Relaxed structures from a DFT study of Cl on O's site in amorphous In-Ga-Zn oxide (In:Ga:Zn = 3:2:1)

They can include metastable forms and reference structures, such as a clean host or a free molecule. Learned potentials proposed many of the starting structures, and made any amorphous part.

A periodic cell (ClGa24In36O101Zn12, charge +1), relaxed in r2SCAN:
174
Lattice="13.0886 0 0 0 13.0886 0 0 0 13.0886" pbc="T T T"
O 2.808 0.668 0.073
O 5.145 2.938 0.127
O 8.33 9.946 0.066
O 3.059 10.839 0.232
O 3.767 5.383 0.391
Ga 7.604 8.286 0.388
O 10.607 0.353 0.516
In 12.628 7.349 0.587
O 3.258 8.159 0.635
O 10.78 8.317 0.805
O 0.084 1.269 0.888
O 11.668 5.383 1.081
In 7.156 11.536 1.109
O 8.07 4.747 1.243
O 0.482 9.216 1.246
O 5.491 10.326 1.177
Ga 1.825 1.55 1.362
Ga 8.411 2.851 1.369
O 10.221 3.102 1.366
Zn 4.689 6.884 1.398
O 5.645 0.121 1.466
In 3.72 12.298 1.554
Zn 11.553 1.837 1.838
In 4.241 3.85 1.76
In 0.692 4.73 1.774
O 2.167 3.296 1.868
O 10.888 10.791 1.887
O 7.814 7.627 2.128
Zn 2.155 8.454 2.202
Zn 10.201 12.522 2.324
O 5.51 5.437 2.429
O 0.813 6.71 2.43
Ga 7.278 5.862 2.538
O 2.637 0.625 2.721
In 9.862 8.224 2.703
O 8.367 11.993 2.662
In 10.567 4.552 2.779
O 7.691 2.259 2.93
In 12.637 10.174 2.858
Zn 5.996 1.299 3.026
O 12.481 3.62 3.034
Zn 5 9.661 2.951
O 4.104 7.97 3.147
O 11.362 0.639 3.337
O 3.783 11.16 3.344
O 10.075 6.33 3.54
O 4.639 2.705 3.563
O 1.276 9.124 3.813
O 0.548 11.766 3.787
O 11.333 9.017 4.02
Ga 12.883 0.259 4.217
O 6.338 10.491 4.154
O 7.404 5.304 4.287
Ga 7.705 12.06 4.385
O 6.062 13.072 4.449
O 9.781 3.529 4.517
In 0.803 7.095 4.468
In 3.047 1.549 4.573
O 0.894 1.714 4.713
Ga 8.447 2.207 4.713
Ga 0.169 3.431 4.669
O 8.754 8.355 4.732
O 1.206 4.931 4.834
O 4.023 5.362 4.849
Ga 4.056 7.249 4.838
In 2.206 10.787 4.769
O 8.863 0.391 4.912
In 5.739 4.127 4.864
Ga 4.89 11.696 4.983
In 8.87 6.307 5.307
O 6.803 2.472 5.547
In 6.977 9.092 5.506
O 3.253 12.737 5.469
In 10.227 9.652 5.639
O 2.472 7.512 5.735
O 5.625 7.483 5.742
O 8.497 10.94 5.742
O 4.059 10.203 5.839
Ga 2.707 4.705 5.935
O 12.294 0.09 6.011
O 12.298 3.277 6.231
O 12.886 7.427 6.203
O 2.922 2.896 6.267
Ga 10.502 3.664 6.273
In 10.237 0.162 6.444
O 10.431 5.511 6.409
Zn 6.027 0.988 6.537
O 1.056 10.479 6.569
O 9.465 2.23 6.719
O 11.114 11.047 6.859
O 5.983 12.117 6.866
O 5.765 4.632 7.001
O 7.897 6.803 7.143
Ga 11.422 6.914 7.096
In 0.123 1.65 7.239
Ga 6.114 6.426 7.212
Ga 12.869 11.667 7.177
In 1.334 8.544 7.254
O 10.287 8.322 7.372
Zn 3.016 12.515 7.405
Zn 5.007 10.313 7.522
O 2.474 5.397 7.62
O 6.772 9.46 7.55
O 4.233 0.946 7.788
In 7.795 11.395 7.785
O 1.137 12.923 7.827
O 9.161 12.961 8.197
O 6.649 1.716 8.396
O 11.622 1.118 8.478
Ga 6.106 3.552 8.499
In 3.07 2.461 8.59
Zn 1.008 4.753 8.642
In 8.726 2.028 8.743
O 1.012 2.878 8.686
In 8.246 8.223 8.662
O 12.825 8.466 8.71
Cl 12.012 5.58 8.808
O 5.451 6.988 8.815
O 2.73 8.51 8.821
O 3.907 11.301 8.787
In 11.141 9.688 8.939
O 10.268 3.587 8.999
O 9.113 10.18 9.028
In 3.419 6.513 9.059
O 12.312 11.464 9.091
In 5.342 0.01 9.308
O 7.7 3.973 9.27
O 4.542 3.73 9.465
O 6.821 11.754 9.624
Ga 9.198 4.851 9.797
O 9.358 6.692 9.767
In 10.659 12.667 9.762
Ga 3.205 9.983 9.912
O 2.463 0.843 10.022
In 0.894 12.587 9.972
In 11.57 2.393 10.166
O 1.486 5.856 10.231
In 13.059 7.369 10.409
O 9.706 1.324 10.554
O 7.436 8.707 10.57
O 1.728 10.798 10.641
O 12.467 0.562 11.047
O 4.027 6.344 11.015
In 5.84 7.448 10.954
O 10.912 9.003 11.022
In 7.969 10.749 11.026
O 4.941 0.998 11.095
O 4.386 9.272 11.145
Ga 9.983 7.454 11.378
O 9.873 11.644 11.433
O 2.761 3.26 11.519
Zn 1.124 4.194 11.539
Ga 3.192 1.457 11.574
O 12.356 3.637 11.594
O 6.502 5.407 11.586
In 4.649 4.332 11.672
O 9.524 4.571 11.693
O 11.593 6.523 11.734
O 0.952 8.166 12.008
Zn 9.14 0.522 12.292
In 2.52 6.718 12.381
O 7.389 12.48 12.368
Ga 11.23 4.797 12.468
Ga 8.015 5.269 12.548
O 8.646 7.037 12.572
In 1.22 10.215 12.61
O 12.598 11.376 12.667
Ga 12.272 0.083 12.839
In 6.141 1.149 12.753
O 7.985 2.04 12.922
In 10.706 10.286 12.92
O 0.893 5.564 12.972
Ga 4.391 9.501 12.998
O 5.836 7.937 13.085

A periodic cell (ClGa24In36O101Zn12, charge +1), relaxed in HSE06:
174
Lattice="13.0886 0 0 0 13.0886 0 0 0 13.0886" pbc="T T T"
O 2.799 0.674 0.065
O 5.147 2.941 0.103
O 8.318 9.946 0.068
O 3.039 10.832 0.248
O 3.771 5.383 0.374
Ga 7.595 8.291 0.393
O 10.601 0.346 0.518
In 12.632 7.356 0.596
O 3.258 8.157 0.642
O 10.788 8.316 0.833
O 0.082 1.228 0.915
O 11.679 5.398 1.087
In 7.137 11.534 1.103
O 8.051 4.742 1.234
O 5.485 10.321 1.175
O 0.481 9.207 1.253
O 5.628 0.115 1.445
Ga 1.823 1.553 1.357
Ga 8.413 2.858 1.353
O 10.223 3.11 1.374
Zn 4.689 6.887 1.395
In 3.707 12.303 1.543
In 4.252 3.851 1.734
Zn 11.531 1.808 1.826
O 2.171 3.307 1.826
In 0.706 4.745 1.774
O 10.923 10.816 1.866
O 7.813 7.617 2.123
Zn 2.147 8.45 2.213
Zn 10.186 12.509 2.332
O 5.513 5.438 2.4
Ga 7.277 5.851 2.542
O 0.822 6.705 2.458
O 2.663 0.639 2.702
In 9.852 8.181 2.709
O 8.344 11.964 2.66
In 10.592 4.546 2.781
O 7.691 2.238 2.9
In 12.628 10.166 2.865
Zn 5.985 1.294 3.014
Zn 4.983 9.671 2.953
O 12.502 3.672 3.052
O 4.097 7.973 3.163
O 11.35 0.634 3.347
O 3.758 11.168 3.339
O 4.646 2.721 3.54
O 10.005 6.292 3.526
O 1.261 9.13 3.824
O 0.516 11.765 3.812
O 11.29 9.028 3.998
Ga 12.881 0.279 4.223
O 6.313 10.48 4.173
O 7.38 5.298 4.294
Ga 7.678 12.043 4.38
O 6.044 13.06 4.437
O 9.777 3.496 4.488
In 0.851 7.09 4.49
In 3.054 1.554 4.553
O 0.917 1.731 4.633
Ga 8.435 2.191 4.669
Ga 0.206 3.438 4.672
O 8.745 8.336 4.753
In 2.184 10.796 4.771
O 8.834 0.383 4.903
In 5.734 4.112 4.882
O 1.242 4.933 4.868
O 4.056 5.381 4.873
Ga 4.069 7.263 4.856
Ga 4.857 11.704 4.962
In 8.837 6.298 5.316
O 6.812 2.465 5.529
In 6.985 9.101 5.517
O 3.243 12.758 5.465
In 10.215 9.649 5.635
O 8.482 10.927 5.73
O 2.487 7.546 5.751
O 5.632 7.504 5.766
Ga 2.75 4.695 5.947
O 4.03 10.246 5.851
O 12.304 0.171 6.027
O 3.013 2.894 6.229
O 12.315 3.275 6.215
Ga 10.519 3.647 6.212
O 12.904 7.415 6.205
In 10.227 0.129 6.389
O 10.423 5.498 6.372
Zn 6.05 0.987 6.546
O 1.027 10.482 6.562
O 9.524 2.215 6.73
O 11.103 11.131 6.723
O 6.017 12.127 6.881
O 5.802 4.632 7.013
Ga 11.42 6.898 7.058
Ga 6.118 6.43 7.224
O 7.901 6.813 7.161
Ga 12.848 11.685 7.154
In 0.083 1.666 7.303
In 1.316 8.567 7.261
O 10.336 8.336 7.36
Zn 3.011 12.531 7.411
Zn 5.022 10.348 7.513
O 2.528 5.407 7.622
O 6.784 9.473 7.551
O 4.251 0.934 7.817
In 7.817 11.395 7.785
O 1.118 12.916 7.836
O 9.192 12.956 8.17
O 6.685 1.717 8.393
Ga 6.133 3.545 8.507
O 11.658 1.131 8.581
In 3.104 2.451 8.595
O 1.089 2.911 8.606
Zn 1.019 4.781 8.595
In 8.762 2.032 8.727
In 8.238 8.231 8.671
Cl 12.004 5.579 8.777
O 5.441 6.994 8.819
O 2.712 8.534 8.82
O 12.842 8.465 8.752
O 3.919 11.308 8.799
In 11.15 9.646 8.993
O 9.137 10.16 9.006
O 12.266 11.445 9.05
O 10.285 3.575 9.079
In 3.41 6.56 9.055
In 5.375 0.002 9.309
O 7.726 3.968 9.265
O 4.578 3.685 9.479
O 6.859 11.761 9.623
Ga 9.204 4.851 9.819
O 9.353 6.694 9.774
In 10.642 12.653 9.753
Ga 3.193 10.006 9.917
O 2.419 0.862 10.024
In 0.865 12.591 9.963
O 1.475 5.843 10.219
In 11.525 2.366 10.266
In 13.076 7.335 10.418
O 9.68 1.29 10.554
O 7.411 8.719 10.557
O 1.716 10.821 10.647
O 4.009 6.353 11.003
In 5.827 7.453 10.956
In 7.968 10.743 11.032
O 12.461 0.527 11.082
O 4.927 0.949 11.099
O 10.881 9.002 11.051
O 4.36 9.278 11.153
Ga 9.979 7.441 11.383
O 9.867 11.623 11.424
O 2.769 3.258 11.514
Zn 1.132 4.202 11.543
Ga 3.183 1.451 11.563
O 12.356 3.633 11.631
O 6.491 5.421 11.582
In 4.643 4.337 11.66
O 9.522 4.599 11.719
O 11.597 6.527 11.732
O 0.953 8.163 12.007
Zn 9.126 0.499 12.296
In 2.528 6.726 12.39
O 7.376 12.467 12.372
Ga 11.236 4.811 12.481
Ga 7.999 5.287 12.551
O 8.636 7.05 12.572
In 1.214 10.206 12.61
In 6.131 1.146 12.743
O 12.59 11.341 12.668
Ga 12.271 0.043 12.864
O 7.973 2.019 12.93
In 10.697 10.276 12.931
O 0.901 5.584 12.979
Ga 4.377 9.505 13.001
O 5.834 7.944 13.075

A periodic cell (ClGa24In36O101Zn12, charge -1), relaxed in r2SCAN:
174
Lattice="13.0886 0 0 0 13.0886 0 0 0 13.0886" pbc="T T T"
O 8.058 2.01 0.013
O 2.863 0.676 0.114
O 5.201 2.971 0.124
O 3.099 10.867 0.226
Ga 7.576 8.322 0.325
O 3.84 5.425 0.439
O 10.665 0.456 0.499
In 12.653 7.358 0.604
O 3.3 8.188 0.717
O 0.134 1.343 0.792
O 10.802 8.331 0.842
O 11.69 5.354 1.018
In 7.182 11.554 1.048
O 8.003 4.763 1.163
O 0.507 9.24 1.239
O 5.545 10.312 1.169
Ga 1.85 1.588 1.361
O 5.674 0.144 1.486
Ga 8.393 2.95 1.516
Zn 4.791 6.91 1.463
In 3.734 12.325 1.58
O 10.165 3.086 1.819
O 2.305 3.313 1.791
In 4.365 3.897 1.8
In 0.794 4.702 1.765
O 11.003 10.901 1.793
Zn 11.654 1.892 1.88
O 7.665 7.812 2.103
Zn 2.159 8.415 2.278
Zn 10.237 12.579 2.29
O 5.666 5.467 2.419
O 0.899 6.706 2.36
Ga 7.482 5.915 2.638
O 8.424 11.908 2.603
In 9.721 8.211 2.676
O 2.55 0.615 2.754
O 12.671 3.4 2.909
In 10.802 4.701 2.892
In 12.63 10.159 2.866
Zn 5.078 9.655 2.957
Zn 6.008 1.331 3.073
O 7.566 2.523 3.103
O 9.403 6.174 3.16
O 4.144 7.979 3.218
O 11.44 0.607 3.316
O 3.83 11.142 3.328
O 4.619 2.698 3.595
O 1.22 9.083 3.843
O 0.547 11.748 3.835
O 11.221 8.999 3.917
O 6.425 10.435 4.225
Ga 12.917 0.274 4.27
Ga 7.748 12.071 4.319
O 12.012 5.515 4.399
O 6.102 13.017 4.383
O 7.242 5.518 4.484
In 0.602 6.933 4.473
In 2.96 1.562 4.594
O 8.899 0.486 4.682
Ga 12.971 3.831 4.705
In 2.223 10.752 4.738
O 1.402 4.827 4.803
O 8.756 8.291 4.775
O 0.823 1.739 4.934
Ga 8.406 2.274 4.874
In 5.777 4.1 4.883
O 4.082 5.344 4.87
Ga 3.958 7.22 4.887
O 9.584 3.826 5.03
Ga 4.935 11.673 4.995
In 9.019 6.051 5.392
In 6.913 8.848 5.447
O 3.297 12.727 5.447
In 10.216 9.578 5.642
O 6.729 2.417 5.676
O 2.339 7.426 5.73
O 8.735 11.189 5.74
O 4.067 10.17 5.801
Ga 2.804 4.613 5.949
O 5.434 7.499 5.935
O 12.194 0.002 6.021
O 12.725 7.668 6.164
O 3.077 2.825 6.325
O 12.201 3.346 6.325
In 10.106 12.99 6.299
Zn 5.906 0.953 6.615
Ga 11.155 6.847 6.604
O 1.175 10.544 6.615
O 9.373 1.953 6.746
Ga 10.421 3.454 6.711
O 5.983 12.074 6.813
O 11.217 10.873 6.882
In 0.148 1.644 7.092
O 5.736 4.56 7.073
O 7.861 6.722 7.191
In 1.26 8.556 7.216
Ga 12.898 11.664 7.175
Ga 6.083 6.349 7.258
O 10.238 8.326 7.425
Zn 2.992 12.437 7.364
O 6.83 9.45 7.454
Zn 5.019 10.241 7.478
O 2.528 5.251 7.646
O 4.199 0.86 7.846
In 7.777 11.361 7.772
O 1.149 12.955 7.816
O 9.21 12.859 8.223
O 11.652 1.19 8.425
O 6.593 1.626 8.478
Zn 0.9 4.742 8.511
Cl 11.992 5.779 8.528
In 3.046 2.442 8.581
O 0.969 2.861 8.646
Ga 6.092 3.478 8.55
In 8.282 8.21 8.62
O 10.243 3.686 8.651
In 8.66 1.868 8.755
O 5.389 6.945 8.841
O 2.728 8.484 8.764
O 12.964 8.671 8.845
O 3.92 11.234 8.755
In 11.157 9.688 8.879
O 9.108 10.187 9.044
In 3.348 6.486 9.061
O 12.328 11.51 9.083
O 7.726 3.835 9.309
In 5.268 13.022 9.386
O 4.545 3.639 9.531
O 6.795 11.712 9.61
Ga 9.177 4.847 9.708
O 9.335 6.671 9.768
In 10.729 12.724 9.759
Ga 3.177 9.935 9.878
In 11.671 2.454 10.022
In 0.909 12.598 9.961
O 2.476 0.856 10.061
O 1.416 5.809 10.122
In 0.011 7.373 10.377
O 9.765 1.443 10.516
O 7.427 8.691 10.527
O 1.765 10.821 10.643
In 5.805 7.448 10.908
O 12.483 0.616 11.005
O 3.959 6.327 11.028
O 10.829 9.064 11.025
In 8.036 10.747 10.974
O 4.34 9.245 11.142
O 4.953 0.952 11.161
O 12.355 3.735 11.427
Ga 9.957 7.486 11.35
O 9.899 11.74 11.432
Zn 1.158 4.234 11.46
O 6.513 5.412 11.502
Ga 3.216 1.47 11.61
O 2.768 3.264 11.578
O 9.549 4.567 11.605
In 4.649 4.352 11.691
O 11.601 6.588 11.685
O 0.988 8.156 12.012
Zn 9.193 0.575 12.291
O 7.418 12.528 12.326
Ga 11.259 4.867 12.374
Ga 8.014 5.271 12.498
In 2.558 6.745 12.488
O 8.657 7.042 12.578
In 1.254 10.227 12.611
O 12.647 11.421 12.569
Ga 12.305 0.126 12.806
In 6.195 1.187 12.785
O 0.923 5.539 12.935
In 10.752 10.307 12.886
O 5.817 7.95 13.018
Ga 4.405 9.506 13.001
O 8.347 9.966 13.067

A periodic cell (ClGa24In36O101Zn12, charge -1), relaxed in HSE06:
174
Lattice="13.0886 0 0 0 13.0886 0 0 0 13.0886" pbc="T T T"
O 8.049 2 0.031
O 2.863 0.685 0.114
O 5.202 2.972 0.107
O 3.089 10.865 0.247
Ga 7.581 8.321 0.318
O 3.841 5.423 0.427
O 10.665 0.461 0.5
In 12.662 7.365 0.602
O 3.303 8.185 0.712
O 0.136 1.331 0.8
O 10.819 8.328 0.868
O 11.705 5.361 0.987
In 7.174 11.552 1.049
O 8.015 4.759 1.153
O 0.51 9.235 1.234
O 5.549 10.305 1.167
Ga 1.852 1.595 1.357
O 5.66 0.141 1.479
Ga 8.409 2.949 1.52
Zn 4.794 6.91 1.451
In 3.723 12.336 1.582
O 10.176 3.094 1.844
O 2.313 3.323 1.769
In 4.378 3.896 1.78
In 0.814 4.71 1.756
O 11.029 10.911 1.765
Zn 11.664 1.89 1.903
O 7.69 7.796 2.087
Zn 2.157 8.408 2.279
Zn 10.238 12.569 2.283
O 5.672 5.466 2.391
O 0.896 6.697 2.369
Ga 7.483 5.905 2.631
O 8.412 11.903 2.603
O 2.561 0.633 2.749
In 9.725 8.19 2.688
In 10.827 4.735 2.844
O 12.695 3.421 2.909
In 12.628 10.156 2.856
Zn 5.068 9.666 2.962
Zn 6.01 1.333 3.08
O 7.584 2.505 3.098
O 9.405 6.16 3.163
O 4.136 7.981 3.221
O 11.451 0.59 3.319
O 3.815 11.15 3.326
O 4.624 2.713 3.577
O 1.206 9.085 3.836
O 0.539 11.734 3.844
O 11.189 9.046 3.909
O 6.414 10.421 4.241
Ga 12.912 0.256 4.291
Ga 7.747 12.067 4.322
O 12.009 5.529 4.367
O 6.101 13 4.373
O 7.24 5.498 4.469
In 0.611 6.936 4.48
In 2.962 1.561 4.593
O 8.888 0.486 4.701
Ga 12.944 3.869 4.708
In 2.213 10.744 4.738
O 8.751 8.29 4.776
Ga 8.393 2.273 4.878
In 5.767 4.099 4.896
O 1.383 4.838 4.857
O 4.085 5.352 4.881
Ga 3.956 7.225 4.89
O 0.84 1.694 4.96
Ga 4.924 11.676 4.984
O 9.54 3.823 5.095
In 9.007 6.034 5.391
O 3.309 12.741 5.447
In 6.921 8.846 5.456
In 10.203 9.578 5.646
O 6.71 2.409 5.663
O 2.336 7.457 5.723
O 8.74 11.192 5.744
O 4.048 10.198 5.807
O 5.437 7.505 5.928
Ga 2.815 4.608 5.958
O 12.171 13.082 6.038
O 12.725 7.647 6.164
O 3.142 2.83 6.302
O 12.178 3.314 6.298
In 10.091 12.985 6.306
Zn 5.905 0.949 6.629
Ga 11.14 6.853 6.606
O 1.158 10.536 6.607
Ga 10.412 3.43 6.732
O 9.373 1.927 6.78
O 6.005 12.075 6.819
O 11.218 10.853 6.886
In 0.143 1.635 7.092
O 5.765 4.567 7.082
O 7.848 6.738 7.188
In 1.238 8.56 7.215
Ga 12.887 11.657 7.181
Ga 6.075 6.362 7.262
O 10.235 8.331 7.425
O 6.839 9.457 7.447
Zn 2.992 12.437 7.364
Zn 5.03 10.267 7.469
O 2.554 5.287 7.639
In 7.785 11.357 7.782
O 1.141 12.941 7.819
O 4.206 0.842 7.873
O 9.226 12.841 8.234
O 11.683 1.203 8.459
O 6.599 1.625 8.483
Zn 0.922 4.75 8.482
Cl 11.999 5.771 8.514
In 3.071 2.429 8.576
O 1.032 2.872 8.562
Ga 6.104 3.48 8.554
In 8.278 8.211 8.616
O 10.249 3.686 8.66
In 8.653 1.852 8.763
O 5.371 6.956 8.841
O 2.69 8.494 8.777
O 12.94 8.657 8.845
O 3.93 11.231 8.767
In 11.148 9.688 8.875
O 9.105 10.174 9.045
In 3.338 6.517 9.062
O 12.317 11.508 9.087
O 7.737 3.823 9.314
In 5.282 13.012 9.399
O 4.558 3.612 9.531
O 6.812 11.717 9.617
Ga 9.179 4.845 9.703
O 9.332 6.668 9.757
In 10.733 12.72 9.768
Ga 3.167 9.944 9.883
In 0.899 12.607 9.958
O 2.449 0.874 10.07
In 11.633 2.443 10.054
O 1.413 5.809 10.109
In 0.03 7.37 10.37
O 9.755 1.433 10.512
O 7.41 8.69 10.508
O 1.765 10.842 10.652
In 5.799 7.45 10.908
O 12.473 0.604 11.018
O 3.952 6.33 11.02
O 10.801 9.075 11.033
In 8.043 10.736 10.972
O 4.949 0.922 11.172
O 4.322 9.248 11.15
Ga 9.956 7.485 11.331
O 12.357 3.741 11.409
O 9.894 11.735 11.428
Zn 1.169 4.245 11.453
O 6.508 5.418 11.507
Ga 3.218 1.471 11.607
O 2.778 3.266 11.574
O 9.555 4.583 11.599
In 4.647 4.357 11.685
O 11.608 6.604 11.665
O 0.991 8.157 12.007
Zn 9.183 0.565 12.303
Ga 11.273 4.887 12.345
O 7.414 12.526 12.341
Ga 8.015 5.279 12.493
In 2.567 6.753 12.487
O 8.66 7.047 12.561
In 1.254 10.231 12.612
O 12.65 11.414 12.573
Ga 12.303 0.116 12.819
In 6.19 1.184 12.791
O 0.936 5.552 12.935
In 10.754 10.301 12.882
O 5.824 7.955 13.008
Ga 4.4 9.511 13.004
O 8.337 9.967 13.057
